Relaxed surfaces of MoBO3 (R-3c)

Miller indices refer to the conventional cell with roughly a = 4.8 Å, c = 15.2 Å. A slab's termination, or an adsorbate's site, needn't be the most stable one. Unless it was free, the lattice is the bulk crystal's, which may come from another functional.

A (10-14) slab (8 B, 8 Mo and 24 O atoms), relaxed in r2SCAN+U:
40
Lattice="4.8106 0 0 0 7.5171 0 0 0 24.6176" pbc="T T F"
O 1.662 3.336 7.351
O 3.148 7.094 7.351
O 1.043 0.496 8.037
O 3.767 4.255 8.037
B 2.441 0.46 8.075
B 2.37 4.219 8.075
Mo 0.03 2.387 8.155
Mo 4.78 6.145 8.155
O 3.091 1.368 8.92
O 1.719 5.126 8.92
O 0.678 2.664 10.102
O 4.132 6.423 10.102
Mo 2.41 1.665 10.891
O 3.433 3.551 10.9
B 4.803 3.556 10.907
Mo 2.401 5.423 10.891
B 0.007 7.314 10.907
O 1.377 7.309 10.9
O 4.12 0.664 11.705
O 0.691 4.423 11.705
O 1.715 1.974 12.912
O 3.096 5.732 12.912
Mo 0.004 0.973 13.726
B 2.413 2.841 13.711
O 3.783 2.846 13.718
Mo 4.806 4.732 13.726
O 1.028 6.604 13.718
B 2.398 6.599 13.711
O 1.727 3.732 14.515
O 3.084 7.491 14.515
O 0.686 1.27 15.698
O 4.124 5.029 15.698
Mo 2.436 0.251 16.463
B 0.035 2.177 16.543
Mo 2.375 4.009 16.463
B 4.775 5.936 16.543
O 3.449 2.141 16.581
O 1.362 5.9 16.581
O 0.743 3.06 17.267
O 4.067 6.819 17.267

A (10-17) slab (24 B, 24 Mo and 72 O atoms), relaxed in r2SCAN+U:
120
Lattice="9.602 0 0 -2.4216 10.9641 0 0 0 26.3022" pbc="T T F"
O 6.033 8.776 7.144
O 3.729 8.259 7.291
O -0.778 8.276 7.382
B 4.741 9.129 7.557
B -0.09 9.326 7.881
Mo 6.787 10.636 7.929
O 1.277 9.231 8.057
O 4.642 10.352 8.171
O 0.725 4.73 8.325
O 5.475 4.771 8.349
O -0.705 10.49 8.324
Mo 7.193 7.575 8.368
Mo 2.304 7.674 8.402
B 0.025 5.75 8.833
O 3.361 5.842 8.772
B 4.765 5.809 8.816
O 8.24 5.791 8.844
O 8.828 1.307 9.185
O 4.049 1.154 9.277
Mo 2.369 4.046 9.365
Mo 7.117 4.043 9.367
O 0.705 6.836 9.428
O 5.4 6.915 9.375
O 1.348 2.23 9.726
O 6.142 2.198 9.718
B 4.742 2.178 9.764
B -0.022 2.287 9.76
O 3.017 8.477 10.142
Mo 2.388 0.385 10.182
Mo 7.158 0.37 10.166
O -1.777 8.4 10.21
O -0.702 3.319 10.359
O 4.109 3.28 10.353
B 2.324 9.544 10.718
O 5.767 9.503 10.706
B 7.143 9.489 10.736
O 0.963 9.523 10.784
O 1.689 4.821 11.168
O 6.485 4.827 11.165
Mo -0.038 7.691 11.242
Mo 4.743 7.704 11.216
O -1.777 10.549 11.262
O 3.06 10.557 11.268
O -1.066 5.886 11.743
B 2.374 5.884 11.723
O 3.743 5.883 11.709
B 7.166 5.894 11.719
O 7.817 1.193 12.047
O 3.052 1.175 12.101
Mo -0.039 4.06 12.208
Mo 4.758 4.053 12.193
O 1.68 6.931 12.272
O 6.453 6.935 12.251
O 0.983 2.236 12.635
B 2.363 2.226 12.644
B 7.152 2.238 12.639
O 5.777 2.243 12.67
Mo -0.057 0.423 13.112
Mo 4.769 0.422 13.138
O -0.738 8.494 13.082
O 4.057 8.524 13.092
O 3.04 3.292 13.2
O 7.844 3.285 13.211
B -0.063 9.572 13.61
O 1.316 9.571 13.64
B 4.753 9.579 13.641
O 6.127 9.564 13.618
O 0.639 4.878 14.068
O 5.442 4.877 14.071
Mo 2.355 7.771 14.131
Mo 7.148 7.755 14.117
O -0.762 10.631 14.122
O 4.087 10.642 14.199
B -0.059 5.926 14.605
O 3.369 5.933 14.602
B 4.739 5.925 14.604
O 8.174 5.928 14.609
O 8.838 1.232 14.993
O 4.075 1.258 14.989
Mo 2.357 4.097 15.068
Mo 7.17 4.107 15.089
O 0.625 6.996 15.149
O 5.421 6.995 15.152
O 1.33 2.264 15.522
B 4.762 2.3 15.537
B -0.038 2.253 15.554
O 6.134 2.3 15.579
Mo 2.314 0.409 16.03
O -1.809 8.518 15.966
O 3.054 8.601 15.971
Mo 7.152 0.472 16.103
O -0.722 3.317 16.121
O 4.078 3.361 16.128
O 0.949 9.57 16.538
B 7.149 9.632 16.52
B 2.316 9.599 16.563
O 5.75 9.613 16.572
O 6.496 4.927 16.931
O 1.746 4.952 16.876
Mo -0.051 7.746 16.952
Mo 4.808 7.779 16.963
O -1.772 10.68 16.964
O 2.99 10.654 17.148
O -1.069 5.985 17.55
O 3.75 6.009 17.537
B 7.151 6.023 17.517
B 2.353 6.054 17.459
Mo 0.058 4.13 17.878
Mo 4.791 4.211 17.925
O 1.642 7.085 17.935
O 2.955 0.977 17.96
O 6.42 7.045 17.997
O 7.108 1.342 18.103
Mo 4.949 1.352 18.376
B 2.458 2.19 18.48
O 1.215 2.586 18.461
B 7.235 2.565 18.75
O 3.55 2.879 19.01
O 8.239 3.346 19.042
O 5.934 2.974 19.152

A (01-12) slab (8 B, 8 Mo and 24 O atoms), relaxed in r2SCAN+U:
40
Lattice="4.8106 0 0 0 5.7888 0 0 0 29.1717" pbc="T T F"
O 1.076 4.959 7.511
B 4.615 4.868 7.883
O 3.755 0.209 8.079
O 3.989 3.68 8.293
Mo 4.752 1.793 9.075
Mo 2.362 4.754 9.107
O 1.609 2.86 9.892
O 0.739 0.086 10.045
O 3.737 2.241 10.845
B 2.35 2.283 10.902
O 3.466 5.134 10.968
B 0.02 5.208 11.006
O 1.734 1.745 12.004
O 0.711 4.595 12.026
Mo 4.799 2.727 12.732
Mo 2.419 5.629 12.767
O 4.135 0.861 13.528
O 3.091 3.752 13.532
O 1.011 3.168 14.549
B 0.004 0.292 14.581
O 1.38 0.297 14.594
B 2.387 3.173 14.561
O 3.067 2.604 15.614
O 4.111 5.502 15.61
Mo 2.403 0.738 16.411
Mo 4.783 3.625 16.376
O 0.658 1.72 17.139
O 1.68 4.658 17.117
B 2.371 4.046 18.136
B 0.041 1.182 18.24
O 3.736 4.12 18.174
O 3.465 1.224 18.297
O 1.652 3.379 19.097
O 0.782 0.605 19.25
Mo 0.03 4.499 20.035
Mo 2.45 1.672 20.067
O 3.213 5.574 20.85
O 3.447 3.256 21.063
B 2.587 4.386 21.26
O 1.315 4.295 21.632
